Relaxed structures: I4/mmm La2BiO2(103) on Fm-3m Rb2Te(110)

4 cells of La2BiO2(103) on 3 of Rb2Te(110), with [010] along [001]; the film is strained by +4.6% and −3.5% in the plane and −0.6% along its normal. The learned potential PET-MAD placed the film on the substrate, for up to three pairs of terminations. DFT then relaxed up to 6 Å on each side of the interface, with the rest of the substrate held and the rest of the film rigid, and the same atoms of each slab alone.

The interface (16 Bi, 32 La, 32 O, 36 Rb and 18 Te atoms), relaxed in r2SCAN+rVV10:
134
Lattice="0 8.4885 0 -18.0068 0 0 0 0 43.2" pbc="T T F"
Rb -12.009 2.265 7.458
Rb -6.007 2.265 7.458
Rb -0.005 2.265 7.458
Rb -12.012 6.221 7.459
Rb -6.009 6.221 7.459
Rb -0.007 6.221 7.459
Te -15.015 4.243 7.588
Te -9.012 4.243 7.588
Te -3.01 4.243 7.588
Te -12.013 8.488 10.355
Te -6.011 8.488 10.355
Te -0.008 8.488 10.355
Rb -15.009 2.107 10.481
Rb -9.007 2.107 10.481
Rb -3.005 2.107 10.481
Rb -15.008 6.378 10.478
Rb -9.005 6.378 10.478
Rb -3.003 6.378 10.478
Rb -12.005 2.122 13.434
Rb -6.002 2.122 13.434
Rb 0 2.122 13.434
Te -15.006 4.244 13.434
Te -9.003 4.244 13.434
Te -3.001 4.244 13.434
Rb -12.005 6.366 13.434
Rb -6.002 6.366 13.434
Rb 0 6.366 13.434
Te -12.005 0 16.435
Te -6.002 0 16.435
Te 0 0 16.435
Rb -15.006 2.122 16.435
Rb -9.003 2.122 16.435
Rb -3.001 2.122 16.435
Rb -15.006 6.366 16.435
Rb -9.003 6.366 16.435
Rb -3.001 6.366 16.435
Rb -0.032 6.213 19.186
Rb -17.96 2.123 19.293
Te -3.097 4.064 19.29
Te -14.996 4.302 19.404
Rb -6.138 2.121 19.532
Rb -12.049 2.273 19.462
Te -9.02 4.445 19.528
Rb -12.051 6.571 19.604
Rb -5.917 6.351 19.663
Te -0.079 8.346 22.016
Rb -2.933 1.792 22.209
Rb -2.506 5.872 22.17
Rb -15.106 6.595 22.288
Rb -15.522 2.353 22.57
Te -12.292 0.558 22.655
Rb -9.303 2.842 22.692
Rb -9.02 6.993 22.791
Te -5.399 7.765 23.174
O -1.887 5.44 24.815
O -1.931 1.381 24.851
O -10.582 3.214 25.162
O -10.5 7.288 25.235
La -1.008 7.725 25.279
Bi -6.862 3.316 25.593
Bi -15.803 5.081 25.557
La -0.981 3.435 25.665
La -4.061 5.5 25.727
La -4.065 1.244 25.769
La -12.787 3.176 25.795
La -12.714 7.387 25.751
La -9.788 1.065 25.908
Bi -16.303 1.202 26.146
La -9.702 5.218 26.112
Bi -7.102 7.548 26.125
O -3.07 7.602 26.364
O -12 1.047 26.528
O -3.126 3.392 26.452
O -12.001 5.27 26.547
O -4.265 5.456 28.048
O -4.232 1.2 28.084
O -13.241 3.191 28.087
O -13.24 7.44 28.07
Bi -0.328 1.126 28.482
La -3.363 7.548 28.731
La -6.493 1.189 28.815
La -15.492 3.255 28.793
La -3.373 3.346 28.778
La -6.494 5.393 28.817
La -15.49 7.452 28.777
Bi -9.322 7.511 28.752
La -12.378 1.075 28.857
La -12.373 5.317 28.86
Bi -9.602 3.221 29.095
Bi -0.606 5.37 29.055
O -14.589 1.093 29.564
O -5.571 3.295 29.558
O -14.592 5.359 29.552
O -5.543 7.534 29.574
O -6.874 1.135 31.127
O -15.878 3.258 31.127
O -6.874 5.38 31.127
O -15.878 7.502 31.127
La -14.969 1.134 31.845
La -5.965 3.256 31.845
La -14.969 5.378 31.845
La -5.965 7.5 31.845
La -9.067 1.134 31.857
La -0.063 3.256 31.857
La -9.067 5.378 31.857
La -0.063 7.5 31.857
Bi -3.117 1.127 32.14
Bi -12.12 3.249 32.14
Bi -3.117 5.371 32.14
Bi -12.12 7.494 32.14
O -17.214 1.132 32.622
O -8.211 3.254 32.622
O -17.214 5.377 32.622
O -8.211 7.499 32.622
O -9.219 1.133 34.277
O -0.216 3.255 34.277
O -9.219 5.377 34.277
O -0.216 7.499 34.277
Bi -5.218 1.134 34.637
Bi -14.222 3.256 34.637
Bi -5.218 5.378 34.637
Bi -14.222 7.501 34.637
La -17.357 1.132 34.883
La -8.354 3.255 34.883
La -17.357 5.377 34.883
La -8.354 7.499 34.883
La -11.384 1.137 35.143
La -2.381 3.259 35.143
La -11.384 5.381 35.143
La -2.381 7.503 35.143
O -1.48 1.129 35.749
O -10.483 3.252 35.749
O -1.48 5.374 35.749
O -10.483 7.496 35.749

The strained slab of I4/mmm La2BiO2(103) alone (16 Bi, 32 La and 32 O atoms), relaxed in r2SCAN+rVV10:
80
Lattice="0 8.4885 0 -18.0068 0 0 0 0 24" pbc="T T F"
O -1.907 1.147 6.6
O -10.91 3.269 6.601
O -1.907 5.391 6.6
O -10.911 7.513 6.601
La -9.993 1.145 7.235
La -0.99 3.271 7.234
La -9.993 5.389 7.234
La -0.99 7.515 7.234
La -4.024 1.148 7.462
La -13.027 3.269 7.462
La -4.024 5.392 7.462
La -13.027 7.514 7.461
Bi -16.223 1.148 7.707
Bi -7.22 3.27 7.709
Bi -16.224 5.391 7.708
Bi -7.22 7.514 7.708
O -12.16 1.147 8.078
O -3.157 3.269 8.077
O -12.16 5.391 8.078
O -3.156 7.514 8.078
O -4.196 1.148 9.74
O -13.199 3.27 9.741
O -4.196 5.392 9.74
O -13.199 7.514 9.74
Bi -0.363 1.148 10.277
Bi -9.367 3.27 10.278
Bi -0.364 5.392 10.279
Bi -9.367 7.514 10.28
La -12.333 1.147 10.48
La -6.475 1.149 10.454
La -15.478 3.271 10.454
La -3.329 3.27 10.479
La -12.333 5.392 10.479
La -6.475 5.394 10.454
La -15.478 7.516 10.454
La -3.329 7.514 10.479
O -14.531 1.148 11.203
O -5.527 3.27 11.203
O -14.531 5.392 11.203
O -5.527 7.515 11.203
O -6.882 1.151 12.756
O -15.886 3.273 12.756
O -6.882 5.396 12.756
O -15.886 7.518 12.756
La -14.976 1.15 13.474
La -9.075 1.15 13.487
La -5.973 3.272 13.474
La -0.071 3.272 13.487
La -14.976 5.394 13.474
La -9.075 5.394 13.487
La -5.973 7.516 13.474
La -0.071 7.516 13.487
Bi -3.125 1.143 13.77
Bi -12.128 3.265 13.77
Bi -3.125 5.387 13.77
Bi -12.128 7.51 13.77
O -17.222 1.148 14.251
O -8.218 3.27 14.251
O -17.222 5.393 14.251
O -8.218 7.515 14.251
O -9.227 1.149 15.907
O -0.224 3.271 15.907
O -9.227 5.393 15.907
O -0.224 7.515 15.907
Bi -5.226 1.15 16.267
Bi -14.23 3.272 16.267
Bi -5.226 5.394 16.267
Bi -14.23 7.517 16.267
La -17.365 1.148 16.513
La -8.362 3.271 16.513
La -17.365 5.393 16.513
La -8.362 7.515 16.513
La -11.392 1.153 16.773
La -2.388 3.275 16.773
La -11.392 5.397 16.773
La -2.388 7.519 16.773
O -1.488 1.145 17.379
O -10.491 3.268 17.379
O -1.488 5.39 17.379
O -10.491 7.512 17.379
